Relaxed structures: F-43m LiAlGe(110) on I-42d CuGaS2(110)

3 cells of LiAlGe(110) on 2 of CuGaS2(110), with [1-1-2] along [1-10]; the film is strained by +2.9% and +1.5% in the plane and −0.6% along its normal. The learned potential PET-MAD placed the film on the substrate, for up to three pairs of terminations. DFT then relaxed up to 6 Å on each side of the interface, with the rest of the substrate held and the rest of the film rigid, and the same atoms of each slab alone.

The interface (33 Al, 24 Cu, 24 Ga, 33 Ge, 33 Li and 48 S atoms), relaxed in r2SCAN+rVV10:
195
Lattice="4.3727 6.0972 0 -8.5019 6.0972 0 0 0 57.6" pbc="T T F"
S -3.189 2.337 6.68
S -5.254 8.434 6.68
S -7.486 5.406 7.004
S -1.048 5.406 7.004
Cu -1.369 3.237 7.534
Ga -5.573 6.471 7.525
Ga 0.864 6.471 7.525
Cu -3.434 9.334 7.534
Cu -6.149 8.968 8.701
Cu 0.289 8.968 8.701
S 0.088 2.283 8.912
S -4.242 5.25 8.88
S 2.195 5.25 8.88
Ga -2.126 6.092 8.877
Ga 4.312 6.092 8.877
S -1.976 8.38 8.912
S -3.174 2.287 10.746
Cu -5.294 6.093 10.741
Cu 1.143 6.093 10.741
S -5.239 8.384 10.746
Ga -1.013 3.061 10.756
S -7.455 5.346 10.763
S -1.018 5.346 10.763
Ga -3.078 9.158 10.756
Cu 0 0 12.632
S 0.029 2.285 12.634
Ga -4.251 3.049 12.632
Ga 2.186 3.049 12.632
S -4.22 5.337 12.63
S 2.218 5.337 12.63
Cu -2.065 6.097 12.632
S -2.035 8.382 12.634
S -3.187 2.288 14.51
Cu -1.032 3.049 14.508
S -1.003 5.334 14.506
Ga -5.283 6.097 14.508
Ga 1.154 6.097 14.508
S -5.252 8.385 14.51
Cu -3.097 9.146 14.508
S -3.067 11.431 14.506
Ga 0 0 16.384
S 0.031 2.288 16.382
Cu -4.251 3.049 16.384
Cu 2.186 3.049 16.384
S -4.221 5.334 16.385
S 2.216 5.334 16.385
Ga -2.065 6.097 16.384
S -2.033 8.385 16.382
Ga -1.032 3.049 18.26
S -7.438 5.337 18.261
S -1.001 5.337 18.261
Cu -5.283 6.097 18.26
Cu 1.154 6.097 18.26
S -5.254 8.382 18.258
S 1.183 8.382 18.258
Ga -3.097 9.146 18.26
Cu 0 0 20.135
S 0.029 2.285 20.137
Ga -4.251 3.049 20.135
Ga 2.186 3.049 20.135
S -4.22 5.337 20.134
S 2.218 5.337 20.134
Cu -2.065 6.097 20.135
S -2.035 8.382 20.137
S -3.187 2.288 22.013
Cu -1.032 3.049 22.011
S -1.003 5.334 22.009
Ga -5.283 6.097 22.011
Ga 1.154 6.097 22.011
S -5.252 8.385 22.013
Cu -3.097 9.146 22.011
S -3.067 11.431 22.009
Cu 2.111 3.044 23.826
S -2.043 8.372 23.849
Ga -0.002 0.031 23.881
S -0.03 2.31 23.917
S -4.21 5.301 23.9
S 2.232 5.306 23.873
Ga -2.061 6.085 23.9
Cu 0.111 9.125 23.898
Ga -3.275 9.18 25.596
S -7.442 5.367 25.75
S 1.157 8.228 25.715
S -5.38 8.326 25.685
Ga -1.126 3.003 25.811
S -0.957 5.305 25.79
Cu 1.258 5.94 25.842
Cu -5.206 6.061 25.842
Cu -2.11 6.239 27.512
S -2.239 8.538 27.461
S -4.1 5.087 27.621
S 2.261 5.084 27.702
Ga 0.166 8.798 27.716
Cu -4.096 12.079 27.724
S -0.086 2.326 27.782
Ga -6.132 8.799 27.857
Li -3.733 9.677 28.998
Li -0.734 4.222 29.365
Li -5.227 4.323 29.609
Al -0.514 7.273 29.622
Ge -3.024 5.965 29.729
Ge -7.212 5.837 29.809
Ge 1.523 5.809 29.823
Al -5.235 7.374 29.825
Al -0.737 1.107 29.949
Al -2.964 4.264 31.699
Ge -0.748 8.83 31.73
Ge -0.8 2.854 31.759
Al 1.399 4.24 31.777
Li -2.951 7.493 31.831
Ge -5.026 8.912 31.819
Al -2.907 10.43 31.799
Li -7.176 7.389 31.874
Li 1.455 7.47 31.853
Al -0.833 1.251 33.843
Li -5.085 4.304 33.834
Ge -2.934 5.811 33.806
Ge 1.365 5.825 33.822
Al -0.759 7.329 33.83
Li -0.798 4.336 33.854
Ge -7.204 5.81 33.887
Al -5.041 7.346 33.856
Li -5.002 10.428 33.877
Ge -0.827 2.766 35.932
Al -2.954 4.287 35.932
Al 1.338 4.287 35.932
Li -7.193 7.353 35.932
Li -2.902 7.353 35.932
Li 1.39 7.353 35.932
Ge -5.038 8.864 35.932
Ge -0.746 8.864 35.932
Al -2.873 10.384 35.932
Al -0.849 1.238 38.023
Li -5.088 4.304 38.024
Li -0.797 4.304 38.024
Ge -7.224 5.815 38.023
Ge -2.933 5.815 38.023
Ge 1.359 5.815 38.023
Al -5.059 7.336 38.023
Al -0.767 7.336 38.023
Li -5.007 10.401 38.024
Ge -0.827 2.766 40.114
Al -2.954 4.287 40.114
Al 1.338 4.287 40.114
Li -7.193 7.353 40.115
Li -2.902 7.353 40.115
Li 1.39 7.353 40.115
Ge -5.038 8.864 40.114
Ge -0.746 8.864 40.114
Al -2.873 10.384 40.114
Al -0.849 1.238 42.205
Li -5.088 4.304 42.206
Li -0.797 4.304 42.206
Ge -7.224 5.815 42.205
Ge -2.933 5.815 42.205
Ge 1.359 5.815 42.205
Al -5.059 7.336 42.205
Al -0.767 7.336 42.205
Li -5.007 10.401 42.206
Ge -0.827 2.766 44.296
Al -2.954 4.287 44.296
Al 1.338 4.287 44.296
Li -7.193 7.353 44.297
Li -2.902 7.353 44.297
Li 1.39 7.353 44.297
Ge -5.038 8.864 44.296
Ge -0.746 8.864 44.296
Al -2.873 10.384 44.296
Al -0.851 1.227 46.393
Li -5.089 4.303 46.376
Li -0.797 4.303 46.376
Ge -7.226 5.805 46.363
Ge -2.934 5.805 46.363
Ge 1.357 5.805 46.363
Al -5.062 7.324 46.393
Al -0.77 7.324 46.393
Li -5.008 10.4 46.376
Li -7.197 7.397 48.425
Li -2.905 7.397 48.425
Li 1.386 7.397 48.425
Ge -0.83 2.826 48.501
Al -2.956 4.349 48.523
Al 1.335 4.349 48.523
Ge -5.04 8.924 48.501
Ge -0.748 8.924 48.501
Al -2.875 10.447 48.523
Al -0.847 0.851 50.09
Al -5.058 6.948 50.09
Al -0.766 6.948 50.09
Ge -7.212 5.795 50.626
Ge -2.921 5.795 50.626
Ge 1.371 5.795 50.626
Li -5.08 4.187 50.859
Li -0.788 4.187 50.859
Li -4.998 10.284 50.859

The strained slab of F-43m LiAlGe(110) alone (33 Al, 33 Ge and 33 Li atoms), relaxed in r2SCAN+rVV10:
99
Lattice="4.3727 6.0972 0 -8.5019 6.0972 0 0 0 34.56" pbc="T T F"
Li -4.495 4.578 6.527
Li -0.204 4.578 6.528
Li -4.414 10.675 6.528
Ge -6.632 6.167 6.766
Ge -2.34 6.167 6.766
Ge 1.951 6.167 6.766
Al -0.268 1.252 7.289
Al -4.478 7.349 7.289
Al -0.186 7.35 7.289
Ge -0.25 3.209 8.885
Al -2.377 4.72 8.884
Al 1.914 4.72 8.884
Ge -4.461 9.306 8.886
Ge -0.169 9.306 8.885
Al -2.297 10.817 8.884
Li -6.617 7.796 8.994
Li -2.325 7.796 8.994
Li 1.966 7.796 8.994
Al -0.27 1.611 11.01
Li -4.518 4.687 11.015
Li -0.227 4.688 11.016
Ge -6.651 6.182 11.019
Ge -2.359 6.182 11.019
Ge 1.932 6.182 11.019
Al -4.48 7.709 11.01
Al -0.189 7.709 11.01
Li -4.437 10.785 11.015
Ge -0.252 3.149 13.101
Al -2.378 4.67 13.101
Al 1.913 4.67 13.101
Li -6.618 7.735 13.102
Li -2.327 7.735 13.102
Li 1.965 7.735 13.102
Ge -4.462 9.246 13.101
Ge -0.171 9.246 13.101
Al -2.297 10.767 13.101
Al -0.273 1.621 15.192
Li -4.513 4.686 15.193
Li -0.221 4.686 15.193
Ge -6.649 6.197 15.192
Ge -2.357 6.197 15.192
Ge 1.934 6.197 15.192
Al -4.484 7.718 15.192
Al -0.192 7.718 15.192
Li -4.432 10.784 15.193
Ge -0.252 3.149 17.283
Al -2.378 4.67 17.283
Al 1.913 4.67 17.283
Li -6.618 7.735 17.284
Li -2.327 7.735 17.284
Li 1.965 7.735 17.284
Ge -4.462 9.246 17.283
Ge -0.171 9.246 17.283
Al -2.297 10.767 17.283
Al -0.273 1.621 19.374
Li -4.513 4.686 19.375
Li -0.221 4.686 19.375
Ge -6.649 6.197 19.374
Ge -2.357 6.197 19.374
Ge 1.934 6.197 19.374
Al -4.484 7.718 19.374
Al -0.192 7.718 19.374
Li -4.432 10.784 19.375
Ge -0.252 3.149 21.465
Al -2.378 4.67 21.465
Al 1.913 4.67 21.465
Li -6.618 7.735 21.466
Li -2.327 7.735 21.466
Li 1.965 7.735 21.466
Ge -4.462 9.246 21.465
Ge -0.171 9.246 21.465
Al -2.297 10.767 21.465
Li -4.513 4.685 23.546
Li -0.222 4.685 23.546
Ge -6.651 6.187 23.532
Ge -2.359 6.187 23.532
Ge 1.933 6.187 23.532
Li -4.432 10.783 23.546
Al -0.276 1.609 23.562
Al -4.486 7.706 23.562
Al -0.195 7.706 23.562
Li -6.621 7.779 25.594
Li -2.33 7.779 25.594
Li 1.962 7.779 25.594
Ge -0.254 3.209 25.671
Al -2.381 4.732 25.692
Al 1.91 4.732 25.692
Ge -4.465 9.306 25.671
Ge -0.173 9.306 25.671
Al -2.3 10.829 25.692
Al -0.272 1.233 27.259
Al -4.482 7.331 27.259
Al -0.191 7.331 27.259
Ge -6.637 6.177 27.795
Ge -2.345 6.177 27.795
Ge 1.946 6.177 27.795
Li -4.504 4.57 28.028
Li -0.213 4.57 28.028
Li -4.423 10.667 28.028
